Relaxed structures: Cmce Ga(100) on Pm-3m TmIn3(100)

3 cells of Ga(100) on 5 of TmIn3(100), with [001] along [010]; the film is strained by +1.6% and +0.4% in the plane and −1.3% along its normal. The learned potential PET-MAD placed the film on the substrate, for up to three pairs of terminations. DFT then relaxed up to 6 Å on each side of the interface, with the rest of the substrate held and the rest of the film rigid, and the same atoms of each slab alone.

The interface (Ga72In45Tm15), relaxed in r2SCAN+rVV10:
132
Lattice="4.5543 0 0 0 22.7714 0 0 0 38.4" pbc="T T F"
In 0.006 2.274 6.635
In 2.28 4.551 6.634
In 0.006 6.828 6.635
In 2.28 9.106 6.634
In 0.006 11.382 6.635
In 2.28 13.66 6.634
In 0.006 15.937 6.635
In 2.28 18.214 6.634
In 0.006 20.491 6.635
In 2.28 22.769 6.634
In 2.277 2.278 8.983
In 2.277 6.832 8.983
In 2.277 11.387 8.983
In 2.277 15.941 8.983
In 2.277 20.495 8.983
Tm 0 -0.002 9.123
Tm 0 4.553 9.123
Tm 0 9.107 9.123
Tm 0 13.661 9.123
Tm 0 18.216 9.123
In 2.277 0 11.388
In 0 2.277 11.388
In 2.277 4.554 11.388
In 0 6.831 11.388
In 2.277 9.109 11.388
In 0 11.386 11.388
In 2.277 13.663 11.388
In 0 15.94 11.388
In 2.277 18.217 11.388
In 0 20.494 11.388
In 2.262 2.271 13.683
Tm 4.551 4.557 13.667
In 2.281 6.838 13.656
Tm 0.015 9.125 13.653
In 2.301 11.381 13.656
Tm 0.024 13.666 13.672
In 2.289 15.944 13.693
Tm 4.542 18.202 13.7
In 2.247 20.48 13.711
Tm 4.523 22.747 13.696
In 2.275 4.596 15.918
In 0.002 6.884 15.908
In 2.297 9.074 15.937
In 0.065 11.376 15.919
In 2.196 0.014 15.98
In 4.532 2.286 15.962
In 2.335 13.611 15.954
In 0.027 15.911 15.965
In 4.471 20.441 16.015
In 2.248 18.21 16.061
Tm 0.012 4.685 18.122
In 2.356 15.81 18.117
Tm 4.397 0.007 18.231
In 2.255 2.407 18.193
Tm 0.035 9.155 18.205
In 2.38 11.358 18.173
In 2.271 6.882 18.294
Tm 0.107 13.559 18.259
In 2.108 20.48 18.253
Tm 4.518 18.073 18.372
Ga 4.232 7.327 20.535
Ga 1.929 8.907 20.521
Ga 1.789 1.035 20.566
Ga 0.838 11.304 20.552
Ga 3.891 15.211 20.627
Ga 3.616 20.239 20.555
Ga 0.999 3.5 20.734
Ga 3.263 4.899 20.702
Ga 3.181 12.7 20.68
Ga 1.571 16.511 20.67
Ga 1.265 18.991 20.81
Ga 4.08 22.646 21.05
Ga 0.966 7.415 22.824
Ga 3.259 8.85 22.788
Ga 1.778 12.663 22.848
Ga 3.169 16.518 22.848
Ga 1.822 5.078 22.872
Ga 4.091 11.197 22.859
Ga 0.859 14.987 22.877
Ga 1.995 20.31 22.873
Ga 3.22 1.333 22.962
Ga 4.133 3.628 22.976
Ga 4.213 18.792 22.959
Ga 1.018 22.571 23.088
Ga 1.804 8.856 25.045
Ga 1.764 1.296 25.113
Ga 1.031 3.658 25.119
Ga 3.297 5.09 25.081
Ga 4.079 7.442 25.061
Ga 1.002 11.207 25.061
Ga 3.283 12.641 25.066
Ga 4.021 15.007 25.101
Ga 1.748 16.426 25.055
Ga 1.079 18.802 25.134
Ga 3.359 20.227 25.088
Ga 4.033 22.606 25.177
Ga 3.313 1.256 27.273
Ga 4.053 3.636 27.269
Ga 1.776 5.048 27.27
Ga 1.035 7.427 27.264
Ga 3.313 8.847 27.273
Ga 4.053 11.226 27.269
Ga 1.776 12.638 27.27
Ga 1.035 15.018 27.264
Ga 3.313 16.437 27.273
Ga 4.053 18.817 27.269
Ga 1.776 20.229 27.27
Ga 1.035 22.608 27.264
Ga 1.861 1.28 29.472
Ga 0.953 3.6 29.462
Ga 3.231 5.079 29.472
Ga 4.14 7.402 29.465
Ga 1.861 8.87 29.472
Ga 0.953 11.191 29.462
Ga 3.231 12.669 29.472
Ga 4.14 14.992 29.465
Ga 1.861 16.461 29.472
Ga 0.953 18.781 29.462
Ga 3.231 20.26 29.472
Ga 4.14 22.582 29.465
Ga 3.453 1.175 31.708
Ga 3.917 3.702 31.704
Ga 1.636 4.969 31.704
Ga 1.173 7.496 31.705
Ga 3.453 8.765 31.708
Ga 3.917 11.293 31.704
Ga 1.636 12.559 31.704
Ga 1.173 15.087 31.705
Ga 3.453 16.356 31.708
Ga 3.917 18.883 31.704
Ga 1.636 20.15 31.704
Ga 1.173 22.677 31.705

The strained slab of Cmce Ga(100) alone (Ga72), relaxed in r2SCAN+rVV10:
72
Lattice="4.5543 0 0 0 22.7714 0 0 0 25.6" pbc="T T F"
Ga 1.641 1.173 7.234
Ga 1.159 3.72 7.234
Ga 3.436 4.968 7.233
Ga 3.917 7.516 7.235
Ga 1.64 8.763 7.234
Ga 1.159 11.311 7.234
Ga 3.436 12.558 7.233
Ga 3.917 15.106 7.235
Ga 1.641 16.354 7.234
Ga 1.159 18.901 7.234
Ga 3.436 20.149 7.233
Ga 3.917 22.697 7.235
Ga 3.19 1.303 9.499
Ga 4.163 3.597 9.498
Ga 1.886 5.098 9.497
Ga 0.913 7.391 9.499
Ga 3.19 8.894 9.499
Ga 4.163 11.187 9.498
Ga 1.886 12.688 9.498
Ga 0.914 14.982 9.499
Ga 3.19 16.484 9.499
Ga 4.163 18.778 9.498
Ga 1.886 20.279 9.498
Ga 0.914 22.573 9.499
Ga 1.769 1.274 11.697
Ga 1.029 3.63 11.694
Ga 3.306 5.069 11.696
Ga 4.045 7.426 11.695
Ga 1.769 8.864 11.697
Ga 1.029 11.22 11.694
Ga 3.306 12.66 11.696
Ga 4.045 15.017 11.695
Ga 1.769 16.455 11.697
Ga 1.029 18.811 11.694
Ga 3.306 20.25 11.696
Ga 4.045 22.607 11.695
Ga 3.306 1.266 13.889
Ga 4.046 3.646 13.884
Ga 1.768 5.058 13.885
Ga 1.028 7.437 13.88
Ga 3.306 8.856 13.889
Ga 4.046 11.236 13.884
Ga 1.768 12.648 13.885
Ga 1.028 15.028 13.88
Ga 3.306 16.447 13.889
Ga 4.046 18.827 13.884
Ga 1.768 20.238 13.885
Ga 1.028 22.618 13.88
Ga 1.854 1.29 16.088
Ga 0.946 3.61 16.077
Ga 3.223 5.089 16.088
Ga 4.133 7.411 16.08
Ga 1.854 8.88 16.088
Ga 0.946 11.201 16.077
Ga 3.223 12.679 16.088
Ga 4.133 15.002 16.08
Ga 1.854 16.471 16.088
Ga 0.946 18.791 16.077
Ga 3.223 20.27 16.088
Ga 4.133 22.592 16.08
Ga 3.446 1.185 18.324
Ga 3.91 3.712 18.32
Ga 1.629 4.979 18.32
Ga 1.166 7.506 18.32
Ga 3.446 8.775 18.324
Ga 3.91 11.303 18.32
Ga 1.629 12.569 18.32
Ga 1.166 15.097 18.32
Ga 3.446 16.366 18.324
Ga 3.91 18.893 18.32
Ga 1.629 20.16 18.32
Ga 1.166 22.687 18.32

The interface (Ga72In45Tm15), relaxed in r2SCAN+rVV10:
132
Lattice="4.5543 0 0 0 22.7714 0 0 0 38.4" pbc="T T F"
In 2.273 2.277 6.608
In 2.273 6.831 6.608
In 2.273 11.386 6.608
In 2.273 15.94 6.608
In 2.273 20.494 6.608
Tm 4.549 0 6.75
Tm 4.549 4.555 6.75
Tm 4.549 9.109 6.75
Tm 4.549 13.663 6.75
Tm 4.549 18.217 6.75
In 2.272 -0.001 8.988
In 4.55 2.279 8.986
In 2.272 4.554 8.988
In 4.55 6.833 8.986
In 2.272 9.108 8.988
In 4.55 11.388 8.986
In 2.272 13.662 8.988
In 4.55 15.942 8.986
In 2.272 18.217 8.988
In 4.55 20.496 8.986
Tm 0 0 11.324
In 2.277 2.277 11.324
Tm 0 4.554 11.324
In 2.277 6.831 11.324
Tm 0 9.109 11.324
In 2.277 11.386 11.324
Tm 0 13.663 11.324
In 2.277 15.94 11.324
Tm 0 18.217 11.324
In 2.277 20.494 11.324
In 2.267 0.013 13.61
In 4.55 2.293 13.596
In 2.281 4.564 13.622
In 0.006 6.839 13.586
In 2.279 9.101 13.594
In 4.548 11.379 13.565
In 2.264 13.654 13.584
In 4.544 15.925 13.566
In 2.277 18.215 13.592
In 4.551 20.49 13.578
Tm 4.53 13.649 15.832
Tm 4.551 18.175 15.819
Tm 4.532 22.762 15.842
In 2.258 2.28 15.923
Tm 0.011 4.584 15.889
In 2.303 6.854 15.896
Tm 0.004 9.135 15.857
In 2.265 11.39 15.861
In 2.246 15.926 15.871
In 2.285 20.476 15.896
In 4.526 2.259 18.217
In 0.082 6.845 18.238
In 2.324 9.139 18.219
In 4.546 11.412 18.186
In 2.183 13.701 18.153
In 4.453 15.945 18.179
In 2.367 18.243 18.181
In 0.039 20.474 18.158
In 2.207 22.733 18.212
In 2.26 4.536 18.26
Ga 0.789 0.773 20.715
Ga 1.329 3.248 20.732
Ga 3.098 7.005 20.7
Ga 0.838 8.322 20.724
Ga 1.386 10.803 20.656
Ga 3.604 12.178 20.746
Ga 3.094 14.668 20.676
Ga 3.652 19.759 20.728
Ga 3.657 4.556 20.789
Ga 0.842 15.997 20.804
Ga 1.354 18.45 20.773
Ga 3.123 22.213 20.806
Ga 2.904 10.732 22.943
Ga 0.61 12.203 22.935
Ga 3.829 0.871 23.001
Ga 2.879 3.166 22.964
Ga 0.623 4.647 23.01
Ga 1.554 6.956 22.951
Ga 3.841 8.424 22.964
Ga 1.549 14.518 22.962
Ga 3.82 16.021 22.961
Ga 2.901 18.345 22.971
Ga 0.629 19.847 22.979
Ga 1.559 22.158 22.976
Ga 2.997 6.981 25.139
Ga 1.455 10.774 25.13
Ga 3.003 14.556 25.146
Ga 0.723 15.985 25.148
Ga 3.723 19.786 25.148
Ga 0.731 0.815 25.163
Ga 1.448 3.18 25.161
Ga 3.717 4.615 25.179
Ga 0.72 8.412 25.171
Ga 3.735 12.193 25.155
Ga 1.444 18.354 25.164
Ga 3.003 22.152 25.17
Ga 3.733 0.802 27.332
Ga 2.993 3.181 27.327
Ga 0.716 4.601 27.336
Ga 1.457 6.98 27.331
Ga 3.733 8.392 27.332
Ga 2.993 10.772 27.327
Ga 0.716 12.191 27.336
Ga 1.457 14.571 27.331
Ga 3.733 15.983 27.332
Ga 2.993 18.362 27.327
Ga 0.716 19.782 27.336
Ga 1.457 22.161 27.331
Ga 0.634 0.833 29.535
Ga 1.543 3.156 29.527
Ga 3.819 4.624 29.535
Ga 2.911 6.945 29.524
Ga 0.634 8.424 29.535
Ga 1.543 10.746 29.527
Ga 3.819 12.215 29.535
Ga 2.911 14.535 29.524
Ga 0.634 16.014 29.535
Ga 1.543 18.337 29.527
Ga 3.819 19.805 29.535
Ga 2.911 22.126 29.524
Ga 3.593 0.723 31.767
Ga 3.131 3.25 31.767
Ga 0.856 4.519 31.771
Ga 1.32 7.047 31.767
Ga 3.593 8.313 31.767
Ga 3.131 10.841 31.767
Ga 0.856 12.11 31.771
Ga 1.32 14.637 31.767
Ga 3.593 15.904 31.767
Ga 3.131 18.431 31.767
Ga 0.856 19.7 31.771
Ga 1.32 22.228 31.767
